Relaxed surfaces of Cu2NiTi3O8 (P4332)

Miller indices refer to the conventional cell with roughly a = 8.4 Å. A slab's termination, or an adsorbate's site, needn't be the most stable one. Unless it was free, the lattice is the bulk crystal's, which may come from another functional.

A (100) slab (8 Cu, 4 Ni, 32 O and 12 Ti atoms, net moment 8 μB), relaxed in r2SCAN+U:
56
Lattice="8.4326 0 0 0 8.4326 0 0 0 23.1364" pbc="T T F"
O 1.381 7.03 6.444
O 0.871 3.391 6.637
Cu 2.057 2.05 6.813
Cu 0.129 8.305 6.785
O 3.361 0.797 6.858
O 7.528 5.174 7.009
O 5.091 7.498 6.987
Ni 7.392 3.178 7.109
Ti 0.903 5.188 7.102
Ti 3.219 7.29 7.143
O 5.365 2.898 7.245
Ti 5.216 0.974 7.304
O 7.242 1.06 7.28
O 3.028 5.363 7.302
Cu 6.446 6.427 7.965
O 1.097 5.373 9.033
O 3.011 7.279 9.025
Ti 5.298 3.294 9.126
O 5.337 1.158 9.152
O 7.238 3.034 9.181
Ti 3.084 5.254 9.227
Ti 7.486 1.107 9.329
O 5.091 5.192 9.251
Ni 0.972 7.39 9.329
O 3.291 3.308 9.352
O 7.342 7.537 9.45
O 0.9 0.982 9.503
Cu 8.355 4.301 10.279
Cu 4.138 8.353 10.361
O 5.118 3.24 11.131
O 3.128 5.121 11.187
O 7.512 0.914 11.287
Ti 3.272 3.117 11.311
Ni 5.192 5.265 11.304
Ti 7.3 7.401 11.412
O 0.878 7.462 11.383
Ti 1.084 0.927 11.509
O 3.025 1.19 11.453
O 1.119 3.062 11.486
O 7.23 5.376 11.612
O 5.316 7.284 11.606
Cu 2.224 6.24 12.663
Ti 0.999 3.243 13.333
O 7.249 7.29 13.335
O 1.153 1.32 13.391
O 3.027 3.161 13.356
Ni 3.184 1.043 13.526
Ti 7.44 5.365 13.493
Ti 5.121 7.462 13.538
O 0.879 5.154 13.649
O 3.314 7.48 13.625
Cu 6.281 2.163 13.827
O 7.574 3.426 13.777
Cu 4.347 4.349 13.852
O 5.095 0.826 14.009
O 5.6 5.622 14.192

A (100) slab with CO added as an adsorbate (1 C, 8 Cu, 4 Ni, 33 O and 12 Ti atoms, net moment 8 μB), relaxed in r2SCAN+U with the first 15 atoms held:
58
Lattice="8.4326 0 0 0 8.4326 0 0 0 23.1364" pbc="T T F"
O 1.381 7.03 6.444
O 0.871 3.391 6.637
Cu 2.057 2.05 6.813
Cu 0.129 8.305 6.785
O 3.361 0.797 6.858
O 7.528 5.174 7.009
O 5.091 7.498 6.987
Ni 7.392 3.178 7.109
Ti 0.903 5.188 7.102
Ti 3.219 7.29 7.143
O 5.365 2.898 7.245
Ti 5.216 0.974 7.304
O 7.242 1.06 7.28
O 3.028 5.363 7.302
Cu 6.446 6.427 7.965
O 1.101 5.385 9.03
O 3 7.286 9.022
Ti 5.275 3.305 9.13
O 5.341 1.162 9.152
O 7.229 3.035 9.179
O 5.089 5.192 9.246
Ti 7.463 1.123 9.327
Ti 3.085 5.258 9.252
Ni 0.968 7.395 9.321
O 3.294 3.31 9.366
O 0.895 0.991 9.494
O 7.34 7.542 9.452
Cu 8.398 4.262 10.231
Cu 4.08 8.425 10.308
O 5.131 3.247 11.152
O 3.165 5.11 11.184
O 7.503 0.925 11.287
Ni 5.194 5.289 11.332
Ti 3.295 3.187 11.365
Ti 7.334 7.417 11.391
O 0.846 7.495 11.386
Ti 1.106 0.933 11.46
O 3.017 1.208 11.482
O 1.112 3.07 11.479
O 7.276 5.393 11.51
O 5.307 7.353 11.496
Ti 0.955 3.193 13.314
O 1.109 1.311 13.396
O 2.974 3.198 13.353
Ti 7.251 5.233 13.363
O 7.102 7.188 13.365
Ti 5.077 7.445 13.364
Ni 3.128 1.061 13.541
Cu 6.246 2.052 13.621
O 7.479 3.338 13.567
O 5.308 5.394 13.551
Cu 1.997 6.272 13.749
O 3.27 7.503 13.755
O 5.041 0.78 13.897
O 0.678 5.062 13.88
Cu 3.855 4.495 14.537
C 3.546 4.667 16.271
O 3.279 4.815 17.37

A (100) slab (8 Cu, 4 Ni, 32 O and 12 Ti atoms, net moment 8 μB), relaxed in r2SCAN+U with the first 15 atoms held:
56
Lattice="8.4326 0 0 0 8.4326 0 0 0 23.1364" pbc="T T F"
O 1.381 7.03 6.444
O 0.871 3.391 6.637
Cu 2.057 2.05 6.813
Cu 0.129 8.305 6.785
O 3.361 0.797 6.858
O 7.528 5.174 7.009
O 5.091 7.498 6.987
Ni 7.392 3.178 7.109
Ti 0.903 5.188 7.102
Ti 3.219 7.29 7.143
O 5.365 2.898 7.245
Ti 5.216 0.974 7.304
O 7.242 1.06 7.28
O 3.028 5.363 7.302
Cu 6.446 6.427 7.965
O 1.092 5.379 9.035
O 3.005 7.288 9.025
Ti 5.279 3.304 9.119
O 5.335 1.161 9.152
O 7.229 3.045 9.182
O 5.092 5.199 9.244
Ti 3.072 5.267 9.249
Ti 7.467 1.127 9.332
O 3.286 3.309 9.344
Ni 0.964 7.4 9.316
O 7.33 7.548 9.449
O 0.894 0.996 9.499
Cu 8.347 4.31 10.284
Cu 4.138 8.377 10.357
O 5.121 3.236 11.128
O 3.165 5.098 11.169
O 7.5 0.927 11.286
Ti 3.27 3.155 11.313
Ni 5.191 5.271 11.295
Ti 7.323 7.408 11.397
O 0.845 7.489 11.365
Ti 1.095 0.921 11.474
O 3.016 1.194 11.469
O 1.116 3.076 11.48
O 7.232 5.393 11.62
O 5.306 7.296 11.611
Ti 0.962 3.206 13.32
O 7.229 7.298 13.348
O 1.127 1.328 13.399
O 2.998 3.181 13.354
Ni 3.163 1.079 13.538
Ti 7.376 5.357 13.511
Ti 5.167 7.503 13.515
O 7.519 3.422 13.602
Cu 6.241 2.175 13.659
Cu 2.111 6.274 13.766
O 3.347 7.543 13.774
Cu 4.271 4.41 13.87
O 0.782 5.08 13.943
O 5.085 0.857 13.953
O 5.58 5.636 14.202
